Relaxed structures: TiVWCo9

Biaxial strain was applied to TiVWCo9 in the (11-20) plane. Positive strain is tensile. The atoms and the rest of the lattice relaxed, so that the only stress is the imposed one.

TiVWCo9 (R3m), -1.2% biaxial strain in the (11-20) plane, relaxed in r2SCAN (VASP):
{"group": "Cm", "cell": {"a": 8.56, "b": 5.046, "c": 6.645, "beta": 115.43}, "sites": [["Co", "2a", 0.0031, 0.5, 0.0041], ["Co", "2a", 0.2162, 0.5, 0.6663], ["Co", "2a", 0.2848, 0, 0.3328], ["Co", "4b", 0.0252, 0.261, 0.3328], ["Co", "4b", 0.2505, 0.2531, 0.0043], ["Co", "4b", 0.4739, 0.2409, 0.6663], ["Ti", "2a", 0.0002, 0, 0.0004], ["V", "2a", 0.2833, 0.5, 0.3461], ["W", "2a", 0.219, 0, 0.6614]]}

TiVWCo9 (R3m), -1.2% biaxial strain in the (11-20) plane, relaxed in PBEsol (VASP):
{"group": "Cm", "cell": {"a": 8.526, "b": 5.027, "c": 6.616, "beta": 115.44}, "sites": [["Co", "2a", 0.0033, 0.5, 0.0042], ["Co", "2a", 0.2164, 0.5, 0.6661], ["Co", "2a", 0.2847, 0, 0.3328], ["Co", "4b", 0.0253, 0.261, 0.3329], ["Co", "4b", 0.2505, 0.2533, 0.0044], ["Co", "4b", 0.4738, 0.2411, 0.6662], ["Ti", "2a", 0.0003, 0, 0.0005], ["V", "2a", 0.2834, 0.5, 0.3462], ["W", "2a", 0.2189, 0, 0.6612]]}

TiVWCo9 (R3m), -2.4% biaxial strain in the (11-20) plane, relaxed in r2SCAN (VASP):
{"group": "Cm", "cell": {"a": 8.456, "b": 5.097, "c": 6.565, "beta": 115.43}, "sites": [["Co", "2a", 0.0031, 0.5, 0.0041], ["Co", "2a", 0.2158, 0.5, 0.6664], ["Co", "2a", 0.2853, 0, 0.3326], ["Co", "4b", 0.0263, 0.262, 0.3327], ["Co", "4b", 0.2505, 0.2537, 0.0045], ["Co", "4b", 0.4728, 0.2401, 0.6663], ["Ti", "2a", 0.0003, 0, 0.0004], ["V", "2a", 0.2848, 0.5, 0.3461], ["W", "2a", 0.2174, 0, 0.6614]]}

TiVWCo9 (R3m), -2.4% biaxial strain in the (11-20) plane, relaxed in PBEsol (VASP):
{"group": "Cm", "cell": {"a": 8.422, "b": 5.079, "c": 6.536, "beta": 115.44}, "sites": [["Co", "2a", 0.0032, 0.5, 0.0042], ["Co", "2a", 0.2161, 0.5, 0.6663], ["Co", "2a", 0.2851, 0, 0.3325], ["Co", "4b", 0.0264, 0.2621, 0.3327], ["Co", "4b", 0.2505, 0.254, 0.0046], ["Co", "4b", 0.4727, 0.2401, 0.6663], ["Ti", "2a", 0.0004, 0, 0.0004], ["V", "2a", 0.2849, 0.5, 0.3462], ["W", "2a", 0.2172, 0, 0.6612]]}

TiVWCo9 (R3m), -3.6% biaxial strain in the (11-20) plane, relaxed in r2SCAN (VASP):
{"group": "Cm", "cell": {"a": 8.352, "b": 5.159, "c": 6.484, "beta": 115.43}, "sites": [["Co", "2a", 0.0029, 0.5, 0.004], ["Co", "2a", 0.2154, 0.5, 0.6665], ["Co", "2a", 0.2858, 0, 0.3322], ["Co", "4b", 0.0276, 0.2633, 0.3326], ["Co", "4b", 0.2506, 0.2546, 0.0048], ["Co", "4b", 0.4716, 0.2388, 0.6663], ["Ti", "2a", 0.0004, 0, 0.0004], ["V", "2a", 0.2864, 0.5, 0.3462], ["W", "2a", 0.2155, 0, 0.6613]]}

TiVWCo9 (R3m), -3.6% biaxial strain in the (11-20) plane, relaxed in PBEsol (VASP):
{"group": "Cm", "cell": {"a": 8.319, "b": 5.142, "c": 6.455, "beta": 115.44}, "sites": [["Co", "2a", 0.003, 0.5, 0.0041], ["Co", "2a", 0.2157, 0.5, 0.6665], ["Co", "2a", 0.2854, 0, 0.332], ["Co", "4b", 0.0277, 0.2635, 0.3326], ["Co", "4b", 0.2506, 0.2551, 0.0049], ["Co", "4b", 0.4714, 0.2386, 0.6663], ["Ti", "2a", 0.0006, 0, 0.0004], ["V", "2a", 0.2866, 0.5, 0.3462], ["W", "2a", 0.2151, 0, 0.6612]]}

TiVWCo9 (R3m), -3.6% biaxial strain in the (11-20) plane, other dimensions held, relaxed in r2SCAN (VASP):
{"group": "Cm", "cell": {"a": 8.352, "b": 5.002, "c": 6.484, "beta": 115.43}, "sites": [["Co", "2a", 0.0034, 0.5, 0.0045], ["Co", "2a", 0.2161, 0.5, 0.6666], ["Co", "2a", 0.2849, 0, 0.3321], ["Co", "4b", 0.0261, 0.2613, 0.3322], ["Co", "4b", 0.2506, 0.2538, 0.0049], ["Co", "4b", 0.473, 0.2408, 0.6665], ["Ti", "2a", 0.0002, 0, 0.0002], ["V", "2a", 0.2843, 0.5, 0.3456], ["W", "2a", 0.218, 0, 0.6619]]}

TiVWCo9 (R3m), -3.6% biaxial strain in the (11-20) plane, other dimensions held, relaxed in PBEsol (VASP):
{"group": "Cm", "cell": {"a": 8.319, "b": 4.982, "c": 6.455, "beta": 115.44}, "sites": [["Co", "2a", 0.0035, 0.5, 0.0046], ["Co", "2a", 0.2164, 0.5, 0.6665], ["Co", "2a", 0.2846, 0, 0.332], ["Co", "4b", 0.0261, 0.2612, 0.3322], ["Co", "4b", 0.2506, 0.2541, 0.005], ["Co", "4b", 0.4729, 0.2409, 0.6665], ["Ti", "2a", 0.0003, 0, 0.0003], ["V", "2a", 0.2843, 0.5, 0.3456], ["W", "2a", 0.2178, 0, 0.6618]]}
